Relaxed crystal structures

AgMoO2(AsO4) (P212121), relaxed in r2SCAN:
{"group": "P2_12_12_1", "cell": {"a": 6.547, "b": 7.494, "c": 10.044}, "sites": [["Ag", "4a", 0.0154, 0.1459, 0.5059], ["Mo", "4a", 0.2376, 0.7036, 0.3191], ["As", "4a", 0.2444, 0.7084, 0.6606], ["O", "4a", 0.0374, 0.8436, 0.6665], ["O", "4a", 0.0541, 0.1482, 0.1681], ["O", "4a", 0.2294, 0.9114, 0.3887], ["O", "4a", 0.2484, 0.4107, 0.02], ["O", "4a", 0.2405, 0.7483, 0.1491], ["O", "4a", 0.2487, 0.5827, 0.7985]]}

Al2MoO6 (P42/mnm), relaxed in r2SCANh:
{"group": "P4_2/mnm", "cell": {"a": 4.472, "c": 8.547}, "sites": [["Al", "4e", 0, 0, 0.3361], ["Mo", "2a", 0, 0, 0], ["O", "4f", 0.3047, 0.3047, 0], ["O", "8j", 0.3022, 0.3022, 0.3342]]}

AgMoO2(AsO4) (Pnma), relaxed in r2SCAN:
{"group": "Pnma", "cell": {"a": 10.125, "b": 6.552, "c": 7.137}, "sites": [["Ag", "4b", 0, 0, 0.5], ["Mo", "4c", 0.3288, 0.25, 0.4515], ["As", "4c", 0.6604, 0.25, 0.466], ["O", "8d", 0.6599, 0.0433, 0.6091], ["O", "4c", 0.3971, 0.25, 0.6696], ["O", "4c", 0.026, 0.25, 0.1709], ["O", "4c", 0.1599, 0.25, 0.5012], ["O", "4c", 0.8053, 0.25, 0.3517]]}

MgMoO4 (P-1), relaxed in r2SCAN:
{"group": "P-1", "cell": {"a": 4.692, "b": 5.7, "c": 4.892, "alpha": 89.03, "beta": 90.09, "gamma": 88.6}, "sites": [["Mg", "2i", 0.4969, 0.676, 0.2453], ["Mo", "2i", 0.0146, 0.1892, 0.252], ["O", "2i", 0.2131, 0.8924, 0.4366], ["O", "2i", 0.7804, 0.8924, 0.0553], ["O", "2i", 0.2575, 0.3803, 0.4047], ["O", "2i", 0.7445, 0.376, 0.1005]]}
